Relaxed point defects in CuLuO2 (R-3m)

Each is one defect in a periodic cell, named by the atoms that it adds and removes. Nearby atoms may have rearranged, and its site needn't be the most stable one. Unless it was free, the lattice is the bulk crystal's, which may come from another functional.

One Lu vacancy (Cu16Lu15O32, charge -3), relaxed in r2SCAN:
63
Lattice="6.8533 -3.9567 -5.6914 0 7.9135 -5.6914 6.8533 3.9567 5.6914" pbc="T T T"
O 6.854 3.957 -9.58
O 6.853 2.002 -7.562
O 5.16 4.931 -7.561
O 8.547 4.932 -7.558
Cu 6.855 1.832 -5.759
Cu 5.014 5.009 -5.758
Cu 8.692 5.014 -5.755
Cu 6.853 -3.956 -5.69
Cu 5.139 -0.971 -5.692
Cu 8.569 -0.966 -5.693
Cu 3.425 1.985 -5.691
Cu 10.278 1.978 -5.69
Cu 1.73 4.925 -5.693
Cu 11.978 4.929 -5.694
Cu 3.446 7.91 -5.693
Cu 10.256 7.909 -5.693
O 6.852 1.692 -3.99
O 4.894 5.085 -3.988
O 8.812 5.085 -3.986
O 5.122 -0.997 -3.877
O 8.584 -0.998 -3.879
O 3.403 1.967 -3.885
O 10.304 1.966 -3.885
O 1.699 4.932 -3.878
O 12.007 4.93 -3.88
O 3.429 7.934 -3.879
O 6.853 7.943 -3.886
O 10.275 7.935 -3.879
Lu 6.854 -1.958 -2.882
Lu 1.733 6.912 -2.885
Lu 11.973 6.91 -2.887
Lu 1.733 0.999 -2.805
Lu 11.974 0.998 -2.806
Lu 5.18 1.062 -2.845
Lu 8.525 1.061 -2.845
Lu 3.512 3.956 -2.843
Lu 10.196 3.957 -2.842
Lu 5.182 6.849 -2.849
Lu 8.524 6.849 -2.847
Lu 6.853 9.869 -2.802
O 3.431 -0.025 -1.816
O 6.852 -0.028 -1.805
O 10.277 -0.025 -1.816
O 1.695 2.983 -1.816
O 12.012 2.98 -1.816
O 3.404 5.948 -1.805
O 10.301 5.948 -1.805
O 5.117 8.908 -1.817
O 8.589 8.909 -1.816
O 4.898 2.826 -1.705
O 8.809 2.826 -1.704
O 6.852 6.217 -1.704
Cu 6.857 0.007 0
Cu 5.028 2.897 0.064
Cu 8.676 2.894 0.065
Cu 6.855 6.073 0.065
O 5.163 2.979 1.867
O 8.54 2.98 1.868
O 6.852 5.906 1.868
Lu 3.425 1.978 2.84
Lu 10.279 1.978 2.84
Lu 6.852 7.914 2.839
O 6.852 3.957 3.891

One interstitial O atom (Cu16Lu16O33, charge -2), loosely relaxed in r2SCAN:
65
Lattice="6.8533 -3.9567 -5.6914 0 7.9135 -5.6914 6.8533 3.9567 5.6914" pbc="T T T"
Cu 6.909 3.987 -11.282
O 6.866 3.963 -9.473
Lu 5.134 2.966 -8.521
Lu 8.584 2.964 -8.43
Lu 6.857 5.952 -8.433
O 8.649 4.994 -7.567
O 6.814 1.927 -7.509
O 5.079 4.937 -7.507
Cu 11.822 5.042 -5.751
Cu 10.277 7.715 -5.756
Cu 5.313 -0.894 -5.682
Cu 8.475 -0.934 -5.709
Cu 6.857 1.777 -5.687
Cu 3.431 1.972 -5.655
Cu 8.737 5.045 -5.748
Cu 1.878 5.057 -5.683
Cu 4.974 5.052 -5.685
Cu 3.422 7.802 -5.709
Cu 10.284 1.916 -5.593
Cu 6.805 7.942 -5.591
O 5.184 -0.974 -3.863
O 6.859 1.932 -3.869
O 1.745 4.98 -3.865
O 5.106 4.979 -3.866
O 8.615 4.973 -3.924
O 11.944 4.972 -3.927
O 10.278 7.858 -3.931
O 8.364 -0.875 -3.84
O 3.427 1.975 -3.84
O 10.279 1.963 -3.783
O 3.424 7.678 -3.841
O 6.839 7.92 -3.781
Lu 6.854 3.953 -2.941
Lu 1.717 0.996 -2.776
Lu 5.134 0.994 -2.774
Lu 3.426 3.947 -2.781
Lu 10.281 3.958 -2.824
Lu 8.572 6.924 -2.827
Lu 8.549 0.976 -2.748
Lu 12.008 0.976 -2.744
Lu 5.12 6.921 -2.742
Lu 6.846 9.909 -2.742
O 3.425 -0.083 -1.885
O 10.278 -0.097 -1.884
O 1.643 3.01 -1.884
O 5.209 3.009 -1.883
O 5.056 8.95 -1.878
O 8.544 3.021 -1.813
O 12.017 3.021 -1.813
O 6.891 5.886 -1.817
O 10.28 5.933 -1.783
O 8.626 8.896 -1.814
O 6.813 0.022 -1.705
O 3.426 5.885 -1.707
Cu 5.23 3.027 -0.017
Cu 8.393 3.06 0.009
Cu 6.84 5.732 0.005
O 3.427 1.977 0.213
O 8.52 2.983 1.828
O 6.841 5.888 1.823
O 5.342 3.084 1.852
Lu 3.427 1.974 2.332
Lu 10.279 1.975 2.749
Lu 6.851 7.91 2.748
O 6.894 3.98 3.986

Cu in place of one O atom (Cu17Lu16O31, charge +3), loosely relaxed in r2SCAN:
64
Lattice="6.8533 -3.9567 -5.6914 0 7.9135 -5.6914 6.8533 3.9567 5.6914" pbc="T T T"
O 6.855 2.015 -7.544
O 5.214 4.886 -7.547
O 8.495 4.886 -7.544
Cu 6.853 -2.652 -5.941
Cu 6.852 2.048 -5.704
Cu 5.237 4.875 -5.71
Cu 8.469 4.876 -5.707
Cu 6.855 7.915 -5.652
Cu 5.159 -0.984 -5.649
Cu 8.546 -0.985 -5.65
Cu 3.371 7.857 -5.65
Cu 10.331 7.859 -5.65
O 6.852 1.952 -3.885
O 5.142 4.918 -3.893
O 8.562 4.92 -3.89
O 1.726 4.953 -3.85
O 11.978 4.953 -3.853
O 6.853 7.885 -3.851
O 5.162 -1.005 -3.843
O 8.543 -1.005 -3.844
O 3.413 1.935 -3.845
O 10.293 1.934 -3.843
O 3.399 7.855 -3.83
O 10.305 7.855 -3.83
Lu 3.461 3.902 -2.861
Lu 10.246 3.903 -2.862
Lu 1.739 0.952 -2.828
Lu 5.135 1.002 -2.817
Lu 8.57 0.999 -2.818
Lu 11.969 0.951 -2.825
Lu 6.852 3.927 -2.831
Lu 5.169 6.885 -2.843
Lu 8.537 6.886 -2.841
Lu 3.423 9.859 -2.831
Lu 10.282 9.859 -2.83
Lu 6.854 -1.835 -2.676
Lu 1.852 6.821 -2.656
Lu 11.858 6.821 -2.66
O 3.438 -0.043 -1.778
O 6.852 0.044 -1.762
O 10.27 -0.043 -1.778
O 1.711 2.962 -1.775
O 5.136 2.954 -1.791
O 8.571 2.955 -1.792
O 11.995 2.962 -1.775
O 3.49 5.858 -1.762
O 6.853 5.903 -1.784
O 10.219 5.86 -1.764
O 5.147 8.879 -1.787
O 8.558 8.879 -1.785
Cu 6.861 10.698 -0.067
Cu 5.156 2.98 0.026
Cu 8.55 2.977 0.024
Cu 3.479 5.852 0.045
Cu 6.851 5.858 0.039
Cu 10.231 5.855 0.043
Cu 5.183 8.929 0.029
Cu 8.526 8.926 0.031
O 5.134 2.951 1.846
O 8.571 2.95 1.844
O 6.852 5.883 1.866
Lu 6.853 1.932 2.771
Lu 6.853 7.886 2.836
O 6.854 3.924 4.069
